Relaxed structures: NbC on Ga2AsSb(001)

The contact is strained to fit the semiconductor's face, in one or more orientations, and the learned potential PET-MAD chose the terminations. DFT then relaxed each cell, with the semiconductor's middle held.

A periodic cell with two interfaces (As24C60Ga49Nb72Sb26), relaxed in r2SCAN:
231
Lattice="4.1757 8.3514 0 -8.3514 8.3514 0 -4.0415 0.8198 38.6508" pbc="T T T"
Ga -2.088 2.088 0
Ga -6.264 6.264 0
Ga -2.088 6.264 0
Ga 2.088 6.264 0
Ga -6.264 10.439 0
Ga -2.088 10.439 0
Sb 0 2.088 1.579
Sb -4.176 6.264 1.579
Sb 0 6.264 1.579
Sb -4.176 10.439 1.579
Sb 0 10.439 1.579
Sb -4.176 14.615 1.579
Ga -4.176 4.176 3.158
Ga 0 4.176 3.158
Ga -8.351 8.351 3.158
Ga -4.176 8.351 3.158
Ga 0 8.351 3.158
Ga -4.176 12.527 3.158
As -2.088 4.176 4.531
As -6.264 8.351 4.531
As -2.088 8.351 4.531
As 2.088 8.351 4.531
As -6.264 12.527 4.531
As -2.088 12.527 4.531
Ga 1.878 6.236 5.833
Ga -1.945 2.148 5.862
Ga -6.21 6.26 5.919
Ga -2.161 10.411 5.853
Ga -2.041 6.291 5.988
Ga -6.204 10.434 6.02
Sb 0.031 10.391 7.181
Sb -4.268 14.539 7.268
Sb 0.043 2.381 7.632
Sb -0.016 5.938 7.584
Sb -4.278 6.401 7.749
Sb -4.057 10.074 7.676
Ga 0.406 8.283 8.631
Ga -8.66 8.373 8.656
Ga -4.38 4.015 8.831
Ga -3.997 12.433 8.831
Ga -0.198 3.159 10.381
Ga -4.855 6.911 10.436
Ga -3.524 9.39 10.434
Ga 2.236 8.945 10.518
As -2.105 12.143 10.546
As -2.825 3.445 10.628
Ga -0.76 9.022 10.639
As -6.733 9.067 10.622
As -1.788 6.518 10.69
As -5.493 12.019 10.742
Ga -4.128 15.202 10.65
As 1.28 6.421 10.8
Nb -4.832 4.624 12.659
Nb -1.733 4.65 12.709
Nb -6.58 7.447 12.743
Nb -3.39 7.454 12.678
Nb -8.278 10.061 12.712
Nb -5.221 10.216 12.683
Nb 1.075 10.223 12.73
Nb -2.067 10.275 12.675
Nb -6.894 12.954 12.714
Nb -3.808 12.957 12.653
Nb -0.325 7.322 12.791
Nb -5.655 15.741 12.854
C -6.427 5.558 13.833
C -3.314 5.579 13.847
C -1.563 2.74 13.862
C -0.192 5.51 13.913
C -8.2 8.305 13.935
C -5.047 8.332 13.872
C -1.948 8.386 13.888
C 1.163 8.359 13.94
C -6.818 11.079 13.88
C -3.683 11.143 13.862
C -0.549 11.15 13.862
C -5.414 13.867 13.903
Nb -0.07 3.686 15.14
Nb -4.9 6.479 15.15
Nb -3.558 9.302 15.149
Nb -0.425 9.293 15.149
Nb -1.461 0.921 15.215
Nb -3.186 3.704 15.16
Nb -1.813 6.485 15.21
Nb -6.666 9.251 15.198
Nb -5.282 12.047 15.165
Nb -2.143 12.066 15.16
Nb -3.884 14.813 15.152
Nb 1.321 6.46 15.252
C -3.071 1.868 16.488
C -4.806 4.643 16.476
C -1.678 4.639 16.485
C -6.54 7.413 16.488
C -3.415 7.434 16.483
C -0.292 7.429 16.501
C -8.281 10.193 16.503
C -5.155 10.205 16.497
C -2.032 10.224 16.488
C -6.892 12.972 16.498
C -3.757 12.978 16.487
C -5.503 15.77 16.506
Nb -1.543 2.792 17.835
Nb -6.418 5.572 17.824
Nb -3.289 5.573 17.837
Nb -0.159 5.564 17.841
Nb -8.165 8.35 17.844
Nb -5.023 8.357 17.827
Nb -1.899 8.37 17.818
Nb 1.219 8.359 17.845
Nb -6.76 11.148 17.823
Nb -3.636 11.137 17.833
Nb -0.488 11.147 17.825
Nb -5.369 13.932 17.844
C -3.159 3.731 19.093
C -8.024 6.502 19.09
C -4.896 6.507 19.085
C -1.763 6.51 19.089
C -9.772 9.296 19.097
C -6.635 9.293 19.091
C -3.498 9.292 19.089
C -0.379 9.298 19.089
C -8.374 12.07 19.092
C -5.247 12.078 19.093
C -2.112 12.076 19.09
C -6.988 14.856 19.096
Nb -3.028 1.879 20.349
Nb -6.509 7.435 20.342
Nb -3.37 7.446 20.343
Nb -0.241 7.444 20.347
Nb -1.979 10.232 20.346
Nb -5.459 15.792 20.345
Nb -4.766 4.661 20.351
Nb -1.641 4.659 20.357
Nb -8.244 10.223 20.353
Nb -5.104 10.219 20.354
Nb -6.863 13.011 20.355
Nb -3.735 13.018 20.353
C -1.505 2.813 21.698
C -6.372 5.59 21.69
C -3.238 5.596 21.687
C -0.112 5.593 21.694
C -8.12 8.372 21.683
C -4.982 8.377 21.683
C -1.851 8.376 21.695
C 1.273 8.376 21.692
C -6.727 11.169 21.699
C -3.597 11.172 21.692
C -0.459 11.159 21.694
C -5.339 13.943 21.691
Nb -3.106 3.735 23.004
Nb -7.971 6.516 23.001
Nb -4.868 6.541 22.984
Nb -1.723 6.536 22.999
Nb -9.727 9.314 23.005
Nb -6.597 9.328 22.978
Nb -3.455 9.325 23.013
Nb -0.329 9.301 23.01
Nb -8.34 12.101 23.035
Nb -5.2 12.093 23.017
Nb -2.066 12.098 22.983
Nb -6.934 14.874 23.004
C -2.968 1.894 24.303
C -4.723 4.689 24.292
C -1.598 4.674 24.324
C -6.452 7.441 24.279
C -3.347 7.487 24.293
C -0.204 7.458 24.282
C -8.218 10.249 24.291
C -5.095 10.261 24.293
C -1.942 10.258 24.297
C -6.804 13.015 24.343
C -3.688 13.05 24.322
C -5.406 15.799 24.288
Nb -4.589 2.83 25.45
Nb -3.187 5.639 25.448
Nb -8.056 8.377 25.372
Nb -4.953 8.393 25.399
Nb -6.312 5.584 25.486
Nb -1.79 8.408 25.478
Nb -9.8 11.157 25.508
Nb -6.723 11.167 25.479
Nb -3.568 11.205 25.456
Nb -8.427 14.009 25.462
Nb -5.316 13.98 25.516
Nb -7.045 16.739 25.459
Ga -9.55 9.073 27.595
Ga -3.528 9.395 27.586
Ga -3.068 3.954 27.683
Sb -0.217 9.422 27.725
Sb -1.706 6.521 27.786
Sb -4.843 6.872 27.849
Sb -1.976 12.085 27.752
Sb -6.911 14.816 27.807
Sb -7.809 6.885 27.861
Sb -5.159 11.726 27.864
Sb -8.354 11.598 28.001
Ga -8.415 9.349 29.855
Ga -3.944 13.346 29.908
Ga -4.035 9.258 29.966
Ga -8.162 13.423 30.028
Ga -3.895 4.133 30.071
Ga -4.123 1.659 30.396
As -6.212 9.172 31.203
As -6.021 4.968 31.308
As -1.913 4.98 31.388
As -10.34 9.19 31.417
As -2.032 9.173 31.448
As -6.047 13.363 31.361
Ga -6.128 7.068 32.688
Ga -6.126 11.24 32.712
Ga -1.959 7.058 32.764
Ga -10.278 11.271 32.786
Ga -1.983 11.3 32.77
Ga -6.126 15.433 32.757
Sb -4.041 2.908 34.325
Sb -8.217 7.083 34.325
Sb -4.041 7.083 34.325
Sb -8.217 11.259 34.325
Sb -4.041 11.259 34.325
Sb -8.217 15.435 34.325
Ga -4.041 4.996 35.903
Ga -8.217 9.171 35.903
Ga -4.041 9.171 35.903
Ga 0.134 9.171 35.903
Ga -8.217 13.347 35.903
Ga -4.041 13.347 35.903
As -6.129 4.996 37.277
As -1.954 4.996 37.277
As -10.305 9.171 37.277
As -6.129 9.171 37.277
As -1.954 9.171 37.277
As -6.129 13.347 37.277

A periodic cell with two interfaces (As20C38Ga41Nb48Sb20), relaxed in r2SCAN:
167
Lattice="4.1757 8.3514 0 -8.3514 4.1757 0 2.5788 -4.6322 35.7321" pbc="T T T"
Ga -2.088 2.088 0
Ga -6.264 6.264 0
Ga -2.088 6.264 0
Ga 2.088 6.264 0
Ga -2.088 10.439 0
Sb -4.176 2.088 1.579
Sb 0 2.088 1.579
Sb -4.176 6.264 1.579
Sb 0 6.264 1.579
Sb -4.176 10.439 1.579
Ga 0 0 3.158
Ga -4.176 4.176 3.158
Ga 0 4.176 3.158
Ga -4.176 8.351 3.158
Ga 0 8.351 3.158
As -6.264 4.176 4.531
As -2.088 4.176 4.531
As 2.088 4.176 4.531
As -2.088 8.351 4.531
As 2.088 8.351 4.531
Ga -2.157 2.094 5.795
Ga -6.299 6.243 5.895
Ga -2.008 6.276 5.933
Ga -2.124 10.46 5.937
Ga 2.067 6.258 5.981
Sb -0.126 1.984 7.35
Sb -4.147 6.194 7.427
Sb -4.13 1.988 7.466
Sb 4.154 6.334 7.6
Sb -0.002 6.445 7.75
Ga -0.176 4.089 8.912
Ga -3.602 8.286 8.872
Ga -3.79 4.097 8.978
Ga -0.658 0.072 9.144
Ga 0.963 8.814 9.5
As 1.902 3.139 9.848
Ga -1.42 7.87 9.938
As -1.919 3.554 10.651
Ga 0.806 1.222 10.894
As -5.2 4.211 10.964
As 1.545 6.269 11.252
As -3.991 9.054 11.287
C -1.249 7.658 11.937
Nb -1.574 0.066 11.975
Nb -4.511 1.184 11.994
Nb 0.504 4.121 11.999
Nb -7.137 2.857 12.097
Nb -2.157 5.781 12.083
Nb -5.152 6.822 12.068
C -2.988 0.74 13.399
C -0.224 -0.694 13.484
C -5.798 2.09 13.495
Nb -1.953 2.807 13.54
C 1.872 3.447 13.458
C -0.917 4.916 13.482
Nb 2.915 5.6 13.539
C -3.655 6.241 13.486
Nb 0.191 6.988 13.516
Nb -4.765 4.182 13.61
Nb -2.652 8.393 13.568
Nb 0.805 1.368 13.653
Nb -1.611 0.048 15.048
Nb -4.394 1.388 15.022
C -3.334 3.479 15.049
Nb 0.47 4.15 15.015
Nb 1.162 -1.408 15.081
C 2.222 0.684 15.094
C -0.589 2.111 15.061
Nb 3.258 2.791 15.056
C 4.288 4.874 15.095
Nb -2.297 5.596 15.072
C 1.544 6.269 15.081
C -1.25 7.679 15.083
Nb -1.937 2.849 16.619
Nb 2.866 5.479 16.632
C -0.227 -0.68 16.663
C -3.002 0.705 16.655
Nb 0.851 1.451 16.681
C -5.785 2.088 16.668
C 1.863 3.503 16.665
Nb -4.672 4.274 16.654
C -0.893 4.881 16.666
C -3.686 6.273 16.671
Nb 0.138 6.914 16.657
Nb -2.743 8.257 16.687
Nb 1.239 -1.251 18.221
Nb -4.373 1.43 18.239
Nb 3.223 2.688 18.247
C 4.299 4.871 18.238
C 1.523 6.28 18.24
C -1.255 7.651 18.227
Nb -1.588 0.044 18.268
C 2.205 0.7 18.278
C -0.566 2.1 18.276
C -3.341 3.477 18.265
Nb 0.474 4.148 18.296
Nb -2.319 5.548 18.298
C -0.22 -0.67 19.823
C -2.997 0.703 19.837
C -5.786 2.096 19.798
Nb 2.904 5.568 19.802
Nb -2.642 8.339 19.836
Nb -1.971 2.758 19.877
C 1.886 3.469 19.86
Nb -4.738 4.208 19.897
C -0.905 4.876 19.858
C -3.708 6.275 19.852
Nb 0.149 7.005 19.863
Nb 0.827 1.409 19.972
Nb 1.168 -1.416 21.282
Nb -1.628 0.022 21.324
Nb -4.377 1.415 21.304
Nb 3.291 2.81 21.338
Nb 0.464 4.188 21.388
C 4.294 4.873 21.361
Nb -2.275 5.56 21.385
C -1.253 7.667 21.421
C 2.224 0.667 21.498
C -0.568 2.094 21.543
C -3.358 3.506 21.477
C 1.555 6.297 21.452
Nb 2.997 5.694 22.802
Nb -2.572 8.524 22.77
Nb -1.877 2.978 22.912
Nb -4.883 3.984 22.897
Nb 0.035 6.792 22.892
Nb 0.759 1.208 23.014
C -0.924 4.869 23.059
Ga 1.995 3.433 23.698
Ga -3.41 0.855 23.825
Ga -3.78 6.313 23.793
Sb 1.123 -1.507 24.223
Ga -0.853 5.062 25.106
Sb -1.64 7.596 25.164
Sb -1.22 1.45 25.349
Sb 1.869 5.679 25.423
Sb 2.569 1.279 25.49
Ga -1.48 3.59 26.992
Ga 2.517 -1.108 27.129
Ga -1.696 -0.554 27.051
Ga 2.563 3.601 27.061
Ga -5.756 0.508 27.421
As -3.63 3.709 28.327
As 0.419 -0.512 28.422
As -3.696 -0.388 28.519
As 0.51 3.637 28.492
As 4.656 3.778 28.453
Ga 0.482 1.565 29.835
Ga 4.683 1.619 29.769
Ga -3.641 1.713 29.843
Ga 0.487 5.792 29.819
Ga 0.449 -2.535 29.857
Sb 2.579 -2.544 31.406
Sb -1.597 1.631 31.406
Sb 2.579 1.631 31.406
Sb -1.597 5.807 31.406
Sb 2.579 5.807 31.406
Ga -1.597 -0.456 32.985
Ga 2.579 -0.456 32.985
Ga -1.597 3.719 32.985
Ga 2.579 3.719 32.985
Ga -1.597 7.895 32.985
As -3.685 -0.456 34.358
As 0.491 -0.456 34.358
As -3.685 3.719 34.358
As 0.491 3.719 34.358
As 4.667 3.719 34.358

A periodic cell with two interfaces (As19C47Ga40Nb55Sb20), relaxed in r2SCAN:
181
Lattice="4.1757 8.3514 0 -8.3514 4.1757 0 -0.5182 -1.9559 37.0787" pbc="T T T"
Ga -2.088 2.088 0
Ga -6.264 6.264 0
Ga -2.088 6.264 0
Ga 2.088 6.264 0
Ga -2.088 10.439 0
Sb -4.176 2.088 1.579
Sb 0 2.088 1.579
Sb -4.176 6.264 1.579
Sb 0 6.264 1.579
Sb -4.176 10.439 1.579
Ga 0 0 3.158
Ga -4.176 4.176 3.158
Ga 0 4.176 3.158
Ga -4.176 8.351 3.158
Ga 0 8.351 3.158
As -6.264 4.176 4.531
As -2.088 4.176 4.531
As 2.088 4.176 4.531
As -2.088 8.351 4.531
As 2.088 8.351 4.531
Ga -6.196 6.262 5.829
Ga -2.186 2.101 5.928
Ga -2.118 6.255 5.899
Ga 2.151 6.266 5.94
Ga -2.065 10.45 5.92
Sb 0.032 1.86 7.288
Sb -0.02 6.32 7.448
Sb -4.236 6.025 7.562
Sb -4.078 10.432 7.587
Sb -4.235 2.068 7.672
Ga 0.224 4.054 8.635
Ga -3.9 8.175 9.038
Ga -7.941 4.176 9.222
Ga 0.003 8.264 9.227
Ga -5.016 3.994 9.317
As 2.253 4.714 9.953
Nb -6.36 6.181 10.022
As -2.053 7.32 10.683
As 2.078 8.505 10.707
As -0.569 3.249 10.833
C -4.813 1.735 12.115
C -6.211 5.889 12.126
Nb 0.117 0.911 12.219
Nb -2.751 2.427 12.23
C -3.419 4.472 12.195
Nb -0.042 8.088 12.208
C -3.454 11.404 12.193
Nb -5.456 3.767 12.28
Nb 1.538 3.775 12.347
Nb -1.453 5.203 12.296
Nb 2.884 6.498 12.27
Nb -4.153 6.554 12.339
C -4.78 8.657 12.279
Nb -2.767 9.399 12.337
C 0.05 1 14.395
C -2.726 2.399 14.353
C -5.512 3.79 14.421
C -1.333 5.186 14.384
Nb -6.241 5.893 14.436
C -4.124 6.567 14.443
C 2.819 6.568 14.399
C 0.059 7.963 14.359
C -2.741 9.372 14.437
Nb -2.041 0.317 14.482
Nb -4.8 1.672 14.46
Nb -7.645 3.116 14.478
Nb -0.625 3.072 14.501
C 1.434 3.806 14.497
Nb -3.392 4.491 14.473
Nb 0.728 5.905 14.48
Nb -2.016 7.285 14.545
Nb -4.829 8.645 14.504
Nb 0.044 1.003 16.646
Nb -2.725 2.392 16.619
Nb -1.357 5.183 16.637
Nb 2.85 6.594 16.634
Nb 0.044 7.979 16.627
C -2.042 0.31 16.673
C -4.82 1.716 16.699
C -7.598 3.096 16.718
C -0.642 3.102 16.687
Nb -5.522 3.798 16.666
Nb 1.443 3.78 16.674
C -3.438 4.478 16.716
C -6.213 5.873 16.705
C 0.751 5.875 16.684
Nb -4.118 6.574 16.675
C -2.036 7.273 16.708
C -4.829 8.671 16.738
Nb -2.736 9.359 16.666
C -2.732 2.398 18.911
C -5.513 3.787 18.925
C -1.329 5.188 18.913
C -4.131 6.58 18.932
C 0.047 7.976 18.912
C -2.714 9.356 18.936
Nb -2.022 0.308 19.004
C 0.06 1.025 18.959
Nb -4.804 1.705 18.963
Nb -7.618 3.091 19.005
Nb -0.671 3.112 19.005
C 1.442 3.791 18.982
Nb -3.415 4.498 18.985
Nb -6.197 5.868 19.02
Nb 0.748 5.897 19.007
C 2.828 6.574 18.954
Nb -2.04 7.245 18.956
Nb -4.807 8.676 19.018
Nb 0.053 1.006 21.145
Nb 0.097 7.947 21.144
C -2.029 0.318 21.223
C -4.818 1.705 21.193
Nb -2.693 2.42 21.162
C -7.606 3.108 21.205
Nb -5.548 3.821 21.165
Nb 1.446 3.799 21.151
C -3.435 4.489 21.214
Nb -1.321 5.156 21.155
C 0.756 5.879 21.233
Nb -4.15 6.582 21.163
Nb 2.847 6.566 21.152
C -2.033 7.281 21.197
Nb -2.788 9.385 21.16
C -0.623 3.087 21.252
C -6.227 5.895 21.265
C -4.83 8.655 21.267
Nb -2.135 0.395 23.332
Nb -4.774 1.69 23.276
Nb -7.493 3.01 23.322
Nb -3.429 4.492 23.326
Nb 0.631 5.957 23.337
Nb -2.031 7.253 23.272
Nb -0.767 3.183 23.41
Nb -6.102 5.847 23.382
C 0.059 7.967 23.428
Nb -4.722 8.585 23.415
C -2.732 2.419 23.494
C -5.512 3.803 23.465
C -1.34 5.205 23.498
C -4.124 6.56 23.488
C -2.707 9.321 23.48
Ga 2.826 6.64 24.77
Ga 0.034 1.04 24.895
Ga 1.482 3.87 25.09
Ga -2.671 9.601 25.604
Ga -6.382 3.836 25.697
Sb -0.689 4.21 26.651
Sb -4.107 4.264 26.807
Sb -4.763 8.405 26.805
Sb -0.262 8.602 26.771
Sb -1.348 0.185 27.006
Ga -0.523 6.385 28.277
Ga -4.613 6.27 28.401
Ga -4.78 10.549 28.412
Ga -4.591 2.244 28.476
Ga -0.592 2.324 28.492
As -6.785 2.252 29.728
As -6.763 6.347 29.736
As 1.505 6.349 29.797
As -2.558 6.426 29.785
As -2.599 2.251 29.947
Ga -2.6 8.526 31.145
Ga -2.606 0.094 31.189
Ga -6.785 4.297 31.156
Ga 1.565 4.253 31.154
Ga -2.603 4.374 31.206
Sb -0.518 0.132 32.752
Sb -4.694 4.308 32.752
Sb -0.518 4.308 32.752
Sb -4.694 8.483 32.752
Sb -0.518 8.483 32.752
Ga -4.694 2.22 34.331
Ga -0.518 2.22 34.331
Ga -4.694 6.396 34.331
Ga -0.518 6.396 34.331
Ga -4.694 10.571 34.331
As -6.782 2.22 35.705
As -2.606 2.22 35.705
As -6.782 6.396 35.705
As -2.606 6.396 35.705
As 1.57 6.396 35.705
